Relaxed point defects in NaSb3O8 (P21/c)

Each is one defect in a periodic cell, named by the atoms that it adds and removes. Nearby atoms may have rearranged, and its site needn't be the most stable one. Unless it was free, the lattice is the bulk crystal's, which may come from another functional.

One O vacancy (Na8O63Sb24, charge +2), loosely relaxed in r2SCAN:
95
Lattice="5.686 -9.6187 -0.0478 -5.686 -9.6187 0.0478 -4.4239 0 -10.3965" pbc="T T T"
Na -4.423 -9.611 -10.367
Na -4.45 -4.891 -10.369
O -3.174 -17.589 -9.552
O -3.238 -12.665 -9.55
O -0.53 -8.608 -9.565
O -3.222 -3.206 -9.581
O -6.201 -13.387 -9.514
O -3.155 -7.875 -9.549
O -6.235 -3.837 -9.487
O -6.143 -8.515 -9.357
O -1.578 -6.064 -8.694
O -1.734 -15.749 -8.63
O -7.451 -11.041 -8.637
O -1.688 -10.937 -8.611
O 1.039 -10.625 -8.501
O -4.587 -15.316 -8.441
O -4.559 -10.325 -8.275
O -4.741 -6.031 -8.343
Sb -6.338 -9.686 -7.856
Sb -0.422 -9.513 -7.851
Sb -3.387 -16.703 -7.801
Sb -0.484 -14.354 -7.812
Sb -6.059 -14.24 -7.78
Sb -3.34 -11.854 -7.767
Sb -3.094 -6.926 -7.845
Sb -3.419 -2.37 -7.815
O 0.815 -8.161 -7.197
O -4.895 -12.837 -7.136
O -4.84 -3.473 -7.109
O -2.131 -13.37 -7.008
O -7.805 -8.564 -6.968
O -2.197 -8.545 -7.023
O -2.114 -3.771 -7.029
O -3.256 -15.859 -6.065
O -0.627 -15.182 -6.051
O -0.586 -10.281 -6.063
O -3.244 -6.228 -6.062
O -0.598 -5.524 -6.088
O -3.188 -1.439 -6.111
O -3.195 -11.052 -6.017
O -6.217 -10.235 -6
Sb -2.223 -14.438 -5.188
Na 0.642 -12.017 -5.238
Sb -2.19 -9.626 -5.155
Sb 3.468 -9.632 -5.218
Na -5.051 -7.231 -5.222
Na 0.633 -7.223 -5.226
Sb -2.172 -4.793 -5.171
Na -5.015 -11.988 -5.141
O -1.158 -17.832 -4.352
O -3.851 -13.734 -4.369
O -3.829 -8.903 -4.365
O 1.847 -8.925 -4.409
O -3.803 -4.094 -4.367
O -1.174 -13.018 -4.341
O -1.164 -8.204 -4.322
O -1.132 -3.388 -4.328
O -2.329 -15.508 -3.401
O -2.328 -10.682 -3.376
O 3.358 -10.704 -3.439
O -2.316 -5.883 -3.386
O 0.428 -15.852 -3.331
O 0.396 -11.034 -3.303
O 0.388 -6.245 -3.294
O -5.294 -11.031 -3.228
Sb -1.031 -16.928 -2.636
Sb -1.047 -12.133 -2.612
Sb -4.009 -9.726 -2.572
Sb 1.678 -9.739 -2.625
Sb -1.056 -7.334 -2.586
Sb -3.997 -4.919 -2.589
Sb 1.665 -4.938 -2.645
Sb -1.049 -2.52 -2.582
O 0.231 -13.445 -1.955
O -5.454 -8.622 -1.896
O 0.235 -8.635 -1.921
O 2.974 -8.298 -1.869
O 0.225 -3.841 -1.919
O -2.734 -13.133 -1.829
O -2.732 -3.484 -1.783
O -2.719 -8.318 -1.749
O -1.206 -16.112 -0.859
O 1.785 -15.433 -0.909
O -3.92 -10.65 -0.854
O 1.795 -10.614 -0.895
O 1.795 -5.823 -0.913
O -1.273 -11.325 -0.832
O -1.234 -6.529 -0.802
O -1.236 -1.703 -0.806
Sb -2.904 -12.118 -0.07
Sb 2.869 -7.242 -0.12
Na 0.003 -14.405 -0.016
Sb 2.83 -12.036 -0.032
Sb -2.864 -7.204 0.022
Na -0.01 -0.009 -0.011

One O vacancy (Na8O63Sb24, charge +1, atomic moments summing to 0.7 μB), loosely relaxed in r2SCAN:
95
Lattice="5.686 -9.6187 -0.0478 -5.686 -9.6187 0.0478 -4.4239 0 -10.3965" pbc="T T T"
Na -4.431 -9.623 -10.389
Sb -7.283 -7.195 -10.371
Na -4.439 -4.853 -10.388
O -3.171 -17.589 -9.557
O -3.24 -12.67 -9.565
O -3.17 -7.92 -9.621
O -3.227 -3.16 -9.583
O -6.252 -13.452 -9.536
O -0.52 -8.613 -9.543
O -6.247 -3.816 -9.506
O -6.144 -8.519 -9.392
O -1.751 -15.736 -8.63
O -7.406 -11.022 -8.618
O -1.678 -10.955 -8.605
O -1.689 -6.135 -8.626
O -4.636 -15.362 -8.451
O 1.061 -10.606 -8.504
O -4.752 -5.896 -8.433
O -4.536 -10.351 -8.301
Sb -3.387 -16.705 -7.804
Sb -6.118 -14.292 -7.789
Sb -0.474 -14.328 -7.828
Sb -3.35 -11.878 -7.773
Sb -6.277 -9.643 -7.837
Sb -0.41 -9.52 -7.825
Sb -3.292 -7.081 -7.822
Sb -3.405 -2.349 -7.805
O -4.915 -12.875 -7.183
O 0.852 -8.186 -7.17
O -4.855 -3.421 -7.11
O -2.134 -13.377 -7.012
O -2.1 -8.595 -6.996
O -7.781 -8.547 -6.963
O -2.113 -3.745 -7.022
O -3.255 -15.85 -6.067
O -0.616 -15.17 -6.061
O -3.242 -6.198 -6.065
O -0.581 -5.502 -6.065
O -3.195 -1.418 -6.099
O -3.2 -11.078 -6.018
O -6.219 -10.253 -5.99
O -0.553 -10.337 -6.04
Sb -2.212 -14.441 -5.188
Na -5.041 -12.025 -5.17
Na 0.661 -12.026 -5.217
Sb -2.169 -9.646 -5.176
Sb 3.477 -9.617 -5.222
Na -5.034 -7.221 -5.213
Na 0.628 -7.213 -5.225
Sb -2.191 -4.805 -5.183
O -3.836 -13.73 -4.365
O -3.812 -8.918 -4.378
O 1.858 -8.906 -4.403
O -1.148 -17.824 -4.346
O -1.161 -13.025 -4.333
O -1.158 -8.216 -4.318
O -3.806 -4.08 -4.344
O -1.148 -3.399 -4.322
O -2.325 -15.508 -3.398
O -2.315 -10.689 -3.377
O 3.36 -10.692 -3.442
O -2.323 -5.885 -3.38
O 0.421 -15.847 -3.317
O 0.407 -11.032 -3.287
O 0.39 -6.236 -3.289
O -5.288 -11.034 -3.245
Sb -1.037 -16.929 -2.62
Sb -1.043 -12.131 -2.606
Sb -4.001 -9.727 -2.586
Sb 1.686 -9.72 -2.621
Sb -1.06 -7.33 -2.592
Sb -3.996 -4.915 -2.581
Sb 1.673 -4.933 -2.64
Sb -1.052 -2.514 -2.591
O 0.229 -13.444 -1.943
O -5.449 -8.626 -1.903
O 0.23 -8.631 -1.931
O 2.98 -8.289 -1.858
O 0.233 -3.824 -1.929
O -2.731 -13.116 -1.828
O -2.721 -8.312 -1.756
O -2.731 -3.477 -1.781
O 1.778 -15.431 -0.904
O -3.91 -10.644 -0.863
O 1.793 -10.608 -0.898
O 1.81 -5.805 -0.911
O -1.208 -16.118 -0.84
O -1.259 -11.329 -0.817
O -1.24 -6.507 -0.816
O -1.238 -1.686 -0.823
Sb -2.895 -12.103 -0.055
Sb 2.864 -7.23 -0.068
Na 0.001 -14.409 -0.005
Sb 2.83 -12.017 -0.03
Na -0.007 -0.003 -0.013

One Sb vacancy (Na8O64Sb23, charge -5), loosely relaxed in r2SCAN:
95
Lattice="5.686 -9.6187 -0.0478 -5.686 -9.6187 0.0478 -4.4239 0 -10.3965" pbc="T T T"
O -3.219 -17.553 -9.565
O -3.222 -12.741 -9.579
O -6.221 -3.823 -9.554
O -3.234 -3.104 -9.584
O -6.292 -13.496 -9.525
O -6.264 -8.649 -9.496
O -0.543 -8.598 -9.531
O -3.175 -8.038 -9.441
O -1.675 -15.796 -8.623
O -7.352 -11.003 -8.586
O -1.685 -10.958 -8.623
O 1.093 -10.532 -8.49
O -1.671 -6.195 -8.509
O -4.592 -15.35 -8.391
O -4.561 -10.538 -8.442
O -4.61 -5.737 -8.433
Sb -3.358 -16.75 -7.779
Sb -6.147 -14.319 -7.775
Sb -0.449 -14.293 -7.841
Sb -3.353 -11.944 -7.78
Sb -6.108 -9.56 -7.788
Sb -0.436 -9.504 -7.827
Sb -3.369 -7.103 -7.765
Sb -3.341 -2.296 -7.813
O -4.962 -12.877 -7.214
O -4.872 -3.312 -7.166
O -2.091 -13.35 -7.103
O -4.9 -8.157 -7.115
O 0.807 -8.158 -7.138
O -7.796 -8.65 -6.992
O -2.104 -8.564 -6.973
O -2.135 -3.766 -7.001
O -3.095 -15.995 -6.074
O -3.255 -10.997 -6.08
O -0.593 -10.373 -6.077
O -3.25 -1.427 -6.072
O -0.585 -15.064 -6.049
O -6.268 -10.403 -6.026
O -3.231 -6.229 -6.029
O -0.577 -5.512 -6.046
Na 0.637 -12.034 -5.214
Sb -2.187 -9.625 -5.183
Na -5.075 -7.17 -5.176
Sb -2.174 -0.056 -5.178
Na -5.025 -12.057 -5.139
Na 0.768 -7.079 -5.104
Sb -2.156 -4.838 -5.108
Sb -2.225 -14.488 -5.041
O -3.818 -13.692 -4.719
O -3.804 -8.863 -4.374
O 1.887 -8.933 -4.414
O -3.822 -4.08 -4.361
O -1.219 -3.329 -4.354
O -1.085 -13.036 -4.272
O -6.752 -8.347 -4.269
O -1.129 -8.264 -4.324
O -2.221 -15.646 -3.474
O -2.34 -10.675 -3.398
O 3.329 -10.748 -3.445
O 0.146 -6.026 -3.351
O -2.46 -5.909 -3.369
O 0.454 -15.865 -3.268
O 0.381 -11.033 -3.268
O -5.353 -10.887 -3.311
Sb -1.075 -16.923 -2.623
Sb 1.665 -14.512 -2.616
Sb -1.094 -12.144 -2.551
Sb -4.002 -9.699 -2.599
Sb 1.702 -9.739 -2.616
Sb -0.98 -7.249 -2.602
Sb -0.981 -2.515 -2.558
O 0.239 -13.43 -1.886
O -5.409 -8.571 -1.888
O 0.269 -8.621 -1.938
O -2.662 -13.047 -1.804
O 3.032 -8.411 -1.838
O -2.698 -8.283 -1.796
O 0.254 -3.617 -1.826
O -2.778 -3.459 -1.776
O 1.793 -15.418 -0.873
O 4.316 -11.156 -0.876
O 1.699 -10.652 -0.893
O -3.908 -10.575 -0.857
O 1.797 -5.932 -0.858
O -1.158 -16.23 -0.797
O -1.233 -11.242 -0.77
O -1.239 -6.535 -0.758
Sb -2.898 -12.114 -0.115
Na 5.644 -9.59 -0.08
Sb 2.799 -7.209 -0.051
Na 0.087 -4.867 -0.138
Na -0.049 -14.471 0
Sb 2.807 -12.03 -0.05
Na -0.027 -9.568 -0.004
Sb -2.861 -7.232 0.006

One Sb vacancy (Na8O64Sb23, charge -4, atomic moments summing to 0.8 μB), loosely relaxed in r2SCAN:
95
Lattice="5.686 -9.6187 -0.0478 -5.686 -9.6187 0.0478 -4.4239 0 -10.3965" pbc="T T T"
Na -4.462 -14.474 -10.389
O -3.225 -17.559 -9.562
O -3.208 -12.729 -9.585
O -6.218 -3.839 -9.555
O -3.222 -3.069 -9.623
O -6.265 -13.481 -9.508
O -6.257 -8.65 -9.497
O -0.526 -8.598 -9.527
O -3.154 -8.038 -9.445
O -1.681 -15.796 -8.62
O -7.343 -11 -8.573
O -1.662 -10.957 -8.618
O -4.566 -10.55 -8.455
O 1.085 -10.524 -8.494
O -1.664 -6.187 -8.502
O -4.601 -15.363 -8.394
O -4.617 -5.741 -8.436
Sb -3.365 -16.754 -7.776
Sb -6.133 -14.321 -7.764
Sb -0.455 -14.3 -7.835
Sb -3.343 -11.934 -7.779
Sb -6.094 -9.555 -7.784
Sb -0.431 -9.487 -7.813
Sb -3.369 -7.1 -7.778
Sb -3.359 -2.293 -7.833
O -4.938 -12.89 -7.196
O -4.876 -3.314 -7.171
O -2.089 -13.346 -7.096
O -4.884 -8.164 -7.118
O 0.811 -8.152 -7.106
O -7.79 -8.646 -6.996
O -2.1 -8.544 -6.96
O -2.16 -3.776 -7.04
O -3.092 -15.983 -6.083
O -3.236 -10.98 -6.081
O -3.257 -1.428 -6.086
O -0.581 -15.06 -6.04
O -6.267 -10.4 -6.023
O -0.582 -10.332 -6.044
O -3.269 -6.234 -6.036
O -0.612 -5.505 -6.028
Na 0.62 -12.019 -5.216
Sb -2.181 -9.589 -5.172
Na -5.096 -7.196 -5.186
Sb -2.231 -4.812 -5.175
Sb -2.187 -0.05 -5.201
Na -5 -12.05 -5.142
Sb -2.227 -14.478 -5.05
Na 0.803 -6.972 -5.034
O -3.843 -13.732 -4.69
O -1.276 -3.289 -4.457
O -3.822 -8.889 -4.358
O 1.882 -8.92 -4.417
O -3.865 -4.08 -4.365
O -1.111 -13.013 -4.276
O -6.747 -8.378 -4.265
O -1.137 -8.17 -4.312
O -2.213 -15.656 -3.49
O 3.338 -10.739 -3.451
O -2.308 -10.637 -3.385
O -2.434 -5.861 -3.383
O 0.475 -15.905 -3.277
O -5.278 -11.063 -3.2
O 0.402 -11.037 -3.238
O 0.169 -5.909 -3.214
Sb -1.073 -16.936 -2.632
Sb 1.638 -14.524 -2.622
Sb -3.999 -9.726 -2.578
Sb 1.705 -9.72 -2.619
Sb -1.034 -7.219 -2.571
Sb -1.071 -2.585 -2.639
Sb -1.1 -12.139 -2.55
O -0.021 -4.055 -2.085
O 0.274 -8.565 -1.969
O 0.192 -13.467 -1.899
O 2.844 -13.05 -1.855
O -5.432 -8.622 -1.908
O -2.707 -12.968 -1.773
O 3.037 -8.401 -1.842
O -2.713 -8.259 -1.794
O 1.802 -15.414 -0.879
O 1.794 -10.598 -0.875
O -1.242 -1.716 -0.851
O -1.138 -16.238 -0.807
O -1.172 -11.234 -0.767
O -3.862 -10.539 -0.817
O 1.821 -5.917 -0.841
O -1.241 -6.521 -0.736
Sb -2.828 -12.055 -0.052
Na 5.63 -9.61 -0.093
Na 0.125 -4.853 -0.097
Sb 2.83 -12.035 -0.045
Na 0.003 -9.545 -0.013
Sb -2.87 -7.231 0.023
Sb 2.823 -7.203 -0.045

One interstitial O atom (Na8O65Sb24, charge -2), loosely relaxed in r2SCAN:
97
Lattice="5.686 -9.6187 -0.0478 -5.686 -9.6187 0.0478 -4.4239 0 -10.3965" pbc="T T T"
Na -4.364 -14.436 -10.373
Sb -7.224 -11.961 -10.358
Na -4.353 -9.606 -10.37
Sb -7.22 -7.178 -10.356
Sb -1.529 -7.182 -10.365
Na -4.353 -4.803 -10.375
Na -10.036 -9.644 -10.343
O -3.156 -17.529 -9.59
O -6.137 -13.424 -9.636
O -3.162 -12.701 -9.603
O -6.275 -3.938 -9.624
O -3.116 -3.12 -9.55
O -0.471 -8.612 -9.531
O -6.098 -8.499 -9.495
O -3.15 -7.899 -9.546
O -7.431 -10.685 -8.779
O -1.703 -15.729 -8.601
O -1.609 -10.965 -8.65
O -1.703 -6.063 -8.607
O -4.717 -15.454 -8.481
O -4.66 -10.665 -8.461
O 1.279 -10.497 -8.443
O -4.667 -5.824 -8.434
Sb -3.377 -16.701 -7.813
Sb -0.396 -14.261 -7.839
Sb -6.072 -14.165 -7.809
Sb -3.285 -11.897 -7.811
Sb -0.297 -9.571 -7.818
Sb -6.11 -9.508 -7.817
Sb -3.324 -7.089 -7.746
Sb -3.24 -2.444 -7.69
O 0.516 -12.621 -7.433
O -6.983 -12.547 -7.225
O -4.521 -13.185 -7.136
O -2.034 -8.612 -7.076
O -4.779 -8.246 -7.135
O 0.869 -8.163 -7.125
O -2.025 -13.322 -7.004
O -7.78 -8.506 -6.973
O -3.207 -4.277 -6.83
O -3.238 -15.811 -6.08
O -3.246 -11.006 -6.079
O -0.662 -5.401 -6.099
O -0.559 -15.102 -6.045
O -0.561 -10.333 -6.019
O -6.259 -10.223 -5.99
O -3.246 -1.417 -6.007
O -3.114 -6.585 -5.877
Na -5.197 -12.091 -5.34
Na 0.632 -12.079 -5.267
Na 0.593 -7.105 -5.257
Sb -2.229 -19.203 -5.223
Sb -2.204 -14.395 -5.228
Sb -2.193 -9.575 -5.248
Na -5.111 -7.251 -5.197
Sb -2.338 -4.863 -5.222
O -3.828 -13.705 -4.363
O -3.816 -8.895 -4.369
O 1.849 -8.864 -4.394
O -1.208 -17.793 -4.33
O -1.171 -13 -4.333
O -1.137 -8.2 -4.333
O -3.921 -4.153 -4.289
O -1.268 -3.428 -4.34
O -2.301 -15.47 -3.391
O -2.29 -10.656 -3.422
O 3.389 -10.638 -3.434
O -2.328 -5.879 -3.358
O -5.257 -11.085 -3.324
O 0.463 -11.074 -3.288
O 0.444 -6.243 -3.263
O 0.431 -15.907 -3.247
Sb -1.067 -16.95 -2.591
Sb 1.671 -14.545 -2.59
Sb -1.049 -12.11 -2.612
Sb -3.995 -9.745 -2.622
Sb 1.702 -9.712 -2.628
Sb -1.054 -7.312 -2.605
Sb 1.717 -4.898 -2.622
Sb -1.051 -2.517 -2.65
O 0.216 -3.841 -1.962
O 0.182 -13.468 -1.928
O -5.496 -8.702 -1.932
O 0.209 -8.656 -1.945
O -2.722 -13.052 -1.809
O -2.731 -8.273 -1.783
O 2.953 -8.26 -1.812
O -2.746 -3.45 -1.815
O 1.817 -15.411 -0.871
O -1.214 -11.234 -0.869
O -3.906 -10.665 -0.936
O 1.846 -10.603 -0.904
O 1.851 -5.794 -0.899
O -1.186 -1.705 -0.856
O -1.185 -16.124 -0.816
O -1.204 -6.463 -0.845
Sb 2.887 -12.045 -0.06

One interstitial O atom (Na8O65Sb24, charge -1, atomic moments summing to 0.9 μB), loosely relaxed in r2SCAN:
97
Lattice="5.686 -9.6187 -0.0478 -5.686 -9.6187 0.0478 -4.4239 0 -10.3965" pbc="T T T"
Na -4.374 -14.428 -10.393
Na -4.362 -9.615 -10.375
Sb -7.231 -7.196 -10.372
Sb -1.545 -7.187 -10.392
Na -4.366 -4.813 -10.375
O -3.156 -17.545 -9.587
O -6.143 -13.412 -9.602
O -3.17 -12.701 -9.6
O -3.167 -7.889 -9.554
O -6.269 -3.917 -9.609
O -3.13 -3.122 -9.551
O -0.497 -8.605 -9.541
O -6.124 -8.535 -9.505
O -7.43 -10.749 -8.722
O -1.681 -15.752 -8.608
O -1.621 -10.96 -8.643
O -1.683 -6.081 -8.608
O -4.665 -15.448 -8.5
O -4.667 -10.651 -8.458
O 1.202 -10.489 -8.487
O -4.61 -5.753 -8.389
Sb -3.358 -16.717 -7.812
Sb -0.423 -14.272 -7.846
Sb -6.044 -14.237 -7.822
Sb -3.296 -11.891 -7.812
Sb -6.107 -9.495 -7.81
Sb -0.345 -9.534 -7.823
Sb -3.327 -7.093 -7.755
Sb -3.31 -2.335 -7.758
O 0.569 -12.691 -7.372
O -1.369 -3.027 -7.217
O -4.586 -13.135 -7.138
O -2.054 -8.59 -7.058
O -4.799 -8.216 -7.137
O 0.862 -8.158 -7.142
O -2.048 -13.33 -7.014
O -7.777 -8.519 -6.97
O -2.996 -4.173 -6.851
O -3.237 -15.811 -6.09
O -0.564 -15.101 -6.053
O -3.244 -11.003 -6.082
O -0.639 -5.428 -6.098
O -6.267 -10.264 -6.007
O -0.566 -10.325 -6.033
O -3.253 -1.4 -6.044
O -3.154 -6.502 -5.909
Na -5.148 -12.078 -5.292
Na 0.644 -12.071 -5.251
Sb -2.216 -19.214 -5.216
Sb -2.202 -14.401 -5.222
Sb -2.192 -9.587 -5.23
Na -5.106 -7.24 -5.193
Na 0.622 -7.132 -5.244
Sb -2.279 -4.887 -5.163
O -3.827 -13.708 -4.365
O -3.815 -8.895 -4.368
O 1.857 -8.879 -4.4
O -1.197 -17.801 -4.336
O -1.169 -13.001 -4.336
O -1.143 -8.192 -4.336
O -3.89 -4.161 -4.31
O -1.231 -3.433 -4.332
O -2.306 -15.476 -3.397
O -2.293 -10.66 -3.416
O 3.388 -10.658 -3.444
O 0.426 -15.892 -3.258
O -5.255 -11.078 -3.305
O 0.457 -11.069 -3.289
O 0.435 -6.24 -3.268
O -2.321 -5.888 -3.345
Sb -1.065 -16.945 -2.599
Sb 1.667 -14.541 -2.593
Sb -1.05 -12.11 -2.615
Sb -3.996 -9.739 -2.615
Sb 1.705 -9.72 -2.632
Sb -1.043 -7.326 -2.598
Sb 1.711 -4.9 -2.627
Sb -1.044 -2.516 -2.634
O 0.221 -3.84 -1.952
O 0.189 -13.459 -1.934
O -5.49 -8.686 -1.934
O 0.219 -8.661 -1.944
O -2.722 -13.059 -1.806
O -2.729 -8.278 -1.786
O 2.955 -8.264 -1.825
O -2.744 -3.453 -1.817
O 1.815 -15.414 -0.876
O -1.22 -11.245 -0.864
O -3.907 -10.65 -0.915
O 1.842 -10.601 -0.905
O 1.841 -5.79 -0.901
O -1.195 -16.12 -0.823
O -1.203 -6.481 -0.835
O -1.192 -1.704 -0.847
Sb 2.876 -12.039 -0.06
Sb -2.81 -11.977 0.022
Na -5.647 -9.619 0.031

One interstitial Sb atom (Na8O64Sb25, charge +5), loosely relaxed in r2SCAN:
97
Lattice="5.686 -9.6187 -0.0478 -5.686 -9.6187 0.0478 -4.4239 0 -10.3965" pbc="T T T"
Sb -1.559 -12.041 -10.367
Na -4.347 -9.671 -10.35
Sb -7.165 -7.205 -10.356
Na -4.432 -4.775 -10.383
Na -4.331 -14.415 -10.338
Sb -7.165 -12.123 -10.289
Sb -9.876 -9.658 -10.187
O -0.298 -8.807 -9.717
O -3.19 -17.701 -9.57
O -3.223 -12.635 -9.591
O -3.052 -7.993 -9.551
O -3.17 -3.088 -9.57
O -6.17 -13.536 -9.454
O -6.236 -8.682 -9.506
O -6.274 -3.897 -9.512
O -1.691 -15.874 -8.599
O -1.604 -10.957 -8.595
O 1.23 -10.511 -8.555
O -1.589 -6.224 -8.579
O -7.324 -10.988 -8.529
O -4.596 -5.783 -8.458
O -4.54 -15.447 -8.438
O -4.613 -10.596 -8.415
Sb -3.364 -11.922 -7.766
Sb -0.449 -9.517 -7.765
Sb -3.334 -7.116 -7.779
Sb -6.07 -4.714 -7.76
Sb -3.313 -16.738 -7.696
Sb -6.015 -14.394 -7.711
Sb -6.067 -9.511 -7.744
Sb -3.222 -2.405 -7.725
O 0.839 -8.2 -7.206
O -4.853 -3.287 -7.195
O -2.097 -13.376 -7.057
O -4.804 -13.023 -7.071
O -4.819 -8.171 -7.122
O -2.076 -8.578 -7.018
O -2.057 -3.841 -6.996
O -7.777 -8.569 -6.923
O -3.233 -1.428 -6.067
O -3.228 -15.858 -5.986
O -0.595 -15.103 -6.029
O -3.202 -11.053 -6.038
O -6.243 -10.307 -5.956
O -0.544 -10.341 -6.016
O -3.239 -6.256 -6.045
O -0.56 -5.586 -6.001
Sb -2.241 -14.346 -5.239
Na 0.651 -12.09 -5.226
Sb -2.19 -9.635 -5.179
Na 0.643 -7.252 -5.214
Na -5.086 -7.22 -5.175
Sb -2.185 -4.872 -5.173
Sb -2.177 -0.034 -5.161
Na -5.024 -11.976 -5.148
O -1.214 -12.953 -4.358
O -3.84 -8.911 -4.357
O 1.854 -8.948 -4.435
O -1.161 -3.392 -4.388
O -3.864 -13.697 -4.348
O -1.169 -8.212 -4.327
O -3.801 -4.144 -4.308
O -1.111 -17.921 -4.15
O -2.264 -15.348 -3.377
O 3.366 -10.709 -3.399
O 0.412 -11.176 -3.268
O -2.319 -10.667 -3.329
O -2.26 -5.852 -3.332
O 0.51 -6.337 -3.228
O -5.265 -11.023 -3.133
O -5.126 -6.422 -3.124
Sb 1.51 -9.742 -2.699
Sb -1.044 -2.591 -2.655
Sb -1.127 -16.75 -2.617
Sb -1.096 -12.19 -2.586
Sb -3.944 -9.702 -2.597
Sb -1.047 -7.317 -2.606
Sb 1.664 -4.896 -2.633
Sb -3.969 -4.943 -2.534
O 0.163 -13.567 -1.96
O 0.079 -8.755 -1.924
O 2.775 -8.005 -1.912
O 0.16 -3.885 -1.947
O -2.799 -13.021 -1.77
O -2.778 -8.255 -1.775
O -2.679 -3.393 -1.729
Na 3.905 -9.656 -1.58
O -5.512 -8.762 -1.609
O 2.006 -10.51 -0.932
O -1.154 -16.138 -0.755
O 1.877 -15.403 -0.822
O -1.238 -11.32 -0.808
O -1.141 -6.54 -0.813
O 1.854 -5.621 -0.832
O -3.912 -10.523 -0.684
O -0.99 -1.707 -0.629
Sb 2.819 -7.076 -0.049

One interstitial Sb atom (Na8O64Sb25, charge +3), loosely relaxed in r2SCAN:
97
Lattice="5.686 -9.6187 -0.0478 -5.686 -9.6187 0.0478 -4.4239 0 -10.3965" pbc="T T T"
Na -4.457 -14.323 -10.383
Sb -7.23 -11.97 -10.37
Na -4.358 -9.86 -10.366
Na -10.068 -9.658 -10.33
Na -4.525 -7.466 -10.348
Sb -1.431 -7.214 -10.337
O -3.181 -12.693 -9.558
O -3.215 -3.124 -9.57
O -3.253 -17.548 -9.535
O -6.254 -13.384 -9.465
O -6.233 -8.552 -9.548
O -0.36 -8.579 -9.495
O -6.19 -3.787 -9.481
O -2.914 -8.109 -9.381
O -1.708 -15.73 -8.624
O -7.425 -10.915 -8.588
O -1.691 -10.901 -8.618
O -1.689 -6.085 -8.593
O -4.589 -5.792 -8.577
O -4.682 -15.41 -8.473
O 1.038 -10.642 -8.493
O -4.691 -10.599 -8.412
Sb -3.395 -16.696 -7.769
Sb -3.352 -11.88 -7.769
Sb -6.127 -9.452 -7.775
Sb -0.378 -9.511 -7.78
Sb -6.083 -14.275 -7.743
Sb -0.444 -14.349 -7.744
Sb -3.235 -7.126 -7.684
Sb -3.346 -2.251 -7.718
O -4.839 -8.103 -7.178
O -4.775 -13.01 -7.083
O 0.889 -8.208 -7.091
O -4.784 -3.443 -7.12
O -2.059 -13.325 -6.998
O -7.777 -8.485 -6.96
O -2.07 -3.661 -6.988
O -2.029 -8.517 -6.905
O -3.285 -15.769 -6.071
O -3.266 -10.995 -6.055
O -3.332 -6.096 -6.074
O -0.61 -15.173 -6.005
O -0.598 -10.381 -6.043
O -6.312 -10.287 -6.013
O -0.645 -5.504 -6.042
O -3.285 -1.343 -6.018
Sb -2.222 -19.16 -5.195
Sb -2.224 -14.392 -5.197
Na -5.071 -11.972 -5.177
Na 0.629 -12.004 -5.205
Sb -2.181 -9.65 -5.16
Na -5.039 -7.227 -5.159
Na 0.622 -7.132 -5.214
Sb -2.229 -4.733 -5.195
O 1.867 -8.785 -4.379
O -1.137 -17.816 -4.302
O -3.826 -13.665 -4.338
O -1.158 -13.008 -4.326
O -3.783 -8.872 -4.333
O -1.112 -8.237 -4.329
O -3.816 -4 -4.328
O -1.139 -3.388 -4.296
O -2.343 -15.492 -3.394
O -2.353 -10.69 -3.372
O 3.319 -10.613 -3.43
O -2.38 -5.856 -3.439
O 0.38 -15.793 -3.304
O 0.362 -10.929 -3.285
O -5.304 -11.008 -3.227
O 0.381 -6.177 -3.244
Sb -1.14 -7.265 -2.683
Sb 1.739 -4.916 -2.65
Sb -1.044 -16.905 -2.595
Sb 1.648 -14.483 -2.634
Sb -1.06 -12.095 -2.621
Sb -4.022 -9.703 -2.576
Sb 1.641 -9.615 -2.632
Sb -1.135 -2.407 -2.638
O 0.241 -13.354 -1.931
O 0.166 -8.531 -1.854
O 0.224 -3.778 -1.926
O -5.447 -8.585 -1.848
O -2.743 -8.229 -1.78
O 2.954 -8.21 -1.793
O -2.72 -3.457 -1.756
O -2.728 -13.111 -1.749
O -1.239 -15.996 -0.852
O 1.684 -15.379 -0.904
O -3.889 -10.616 -0.858
O 1.845 -10.539 -0.935
O -1.414 -6.253 -0.921
O -1.225 -11.29 -0.847
O 1.681 -5.818 -0.799
O -1.186 -1.735 -0.783
Sb 2.811 -11.944 -0.034
Sb -3.002 -7.177 -0.009
Sb -0.034 -4.565 -0.013
